Relaxed crystal structures

Cs6PtTe2 (P-62m), relaxed in r2SCAN+rVV10:
{"group": "P-62m", "cell": {"a": 9.498, "c": 5.313}, "sites": [["Cs", "3f", 0.2397, 0, 0], ["Cs", "3g", 0.601, 0, 0.5], ["Pt", "1b", 0, 0, 0.5], ["Te", "2c", "1/3", "2/3", 0]]}
